Relaxed surfaces of BiNiTe (Pmn21)

Miller indices refer to the conventional cell with roughly a = 4.0 Å, b = 5.4 Å, c = 6.4 Å. A slab's termination, or an adsorbate's site, needn't be the most stable one. Unless it was free, the lattice is the bulk crystal's, which may come from another functional.

A (010) slab (6 Bi, 6 Ni and 6 Te atoms), relaxed in PBEsol with the first 6 atoms held:
18
Lattice="3.9458 0 0 0 6.3788 0 0 0 29.2603" pbc="T T F"
Bi 1.973 3.179 12.617
Bi 0 6.369 12.827
Ni 0 4.089 14.187
Te 0 1.797 15.267
Te 1.973 4.986 15.564
Ni 1.973 0.9 16.643
Bi 1.973 3.643 7.185
Bi 0 6.169 7.302
Ni 0 4.13 8.937
Te 0 1.761 9.773
Te 1.973 4.991 10.254
Ni 1.973 0.933 11.216
Bi 1.973 3.126 18.107
Bi 0 6.226 18.137
Ni 1.973 0.888 19.556
Ni 0 4.074 19.578
Te 0 1.887 20.718
Te 1.973 5.102 20.816

A (110) slab (10 Bi, 10 Ni and 10 Te atoms), relaxed in PBEsol:
30
Lattice="6.3788 0 0 0 6.6774 0 0 0 28.6604" pbc="T T F"
Bi 0.055 0.119 7.322
Te 1.338 3.368 7.332
Ni 5.531 2.439 8.122
Ni 2.205 5.586 8.203
Bi 3.163 1.365 8.634
Te 4.563 4.769 8.563
Bi 0.048 2.252 10.498
Te 1.369 5.579 10.528
Ni 5.453 4.673 11.035
Ni 2.317 1.159 11.23
Te 4.589 0.273 11.858
Bi 3.204 3.588 11.877
Te 1.428 1.208 13.643
Bi 0.034 4.593 13.586
Ni 5.505 0.342 14.254
Ni 2.315 3.473 14.407
Te 4.617 2.606 15.017
Bi 3.224 5.899 15.074
Bi 0.015 0.227 16.783
Te 1.399 3.541 16.802
Ni 5.506 2.656 17.431
Ni 2.263 5.82 17.625
Te 4.559 4.913 18.132
Bi 3.237 1.562 18.162
Bi 6.352 2.45 20.026
Te 1.374 5.723 20.098
Ni 2.342 1.376 20.539
Ni 5.394 4.906 20.458
Te 4.528 0.447 21.328
Bi 3.245 3.696 21.338

A (012) slab (20 Bi, 20 Ni and 20 Te atoms), relaxed in PBEsol with the first 22 atoms held:
60
Lattice="7.8915 0 0 0 12.5206 0 0 0 28.1823" pbc="T T F"
Ni 0 1.48 11.468
Ni 3.946 1.48 11.468
Bi 1.973 12.186 11.451
Bi 5.919 12.186 11.451
Bi 0 6.106 11.558
Bi 3.946 6.106 11.558
Ni 1.973 9.854 12.719
Ni 5.919 9.854 12.719
Te 0 1.241 13.99
Te 3.946 1.241 13.99
Te 1.973 7.757 14.142
Te 5.919 7.757 14.142
Bi 1.973 4.301 14.195
Bi 5.919 4.301 14.195
Ni 0 6.116 14.212
Ni 3.946 6.116 14.212
Bi 0 10.742 14.302
Bi 3.946 10.742 14.302
Ni 1.973 1.969 15.463
Ni 5.919 1.969 15.463
Te 0 5.876 16.735
Te 3.946 5.876 16.735
Te 3.967 4.836 8.441
Te 7.87 4.836 8.441
Te 1.973 11.179 8.48
Bi 5.919 7.822 8.637
Te 5.919 11.116 8.572
Bi 1.973 7.813 8.652
Bi 4.267 1.816 8.75
Bi 7.57 1.816 8.75
Ni 0.018 9.601 8.956
Ni 3.928 9.601 8.956
Ni 1.973 1.152 9.509
Ni 1.973 5.385 9.945
Ni 5.919 5.411 9.984
Te 1.973 3.125 11.195
Te 5.919 3.157 11.342
Te 0.004 9.094 11.311
Te 3.942 9.094 11.311
Te 5.919 12.43 16.82
Bi 0.003 2.87 17.002
Bi 3.943 2.87 17.002
Bi 1.973 8.89 17.005
Ni 0.012 10.755 17.021
Ni 3.933 10.755 17.021
Te 1.973 12.453 17.026
Bi 5.919 8.903 17.072
Ni 1.973 6.505 18.2
Ni 5.919 6.528 18.213
Ni 5.919 11.055 18.81
Ni 3.953 2.806 19.519
Ni 7.885 2.806 19.519
Te 0.197 10.295 19.547
Te 3.748 10.295 19.547
Te 5.919 4.371 19.744
Bi 1.973 1.1 19.809
Bi 5.919 1.087 19.796
Te 1.973 4.333 19.773
Bi 0.011 7.273 19.817
Bi 3.935 7.273 19.817
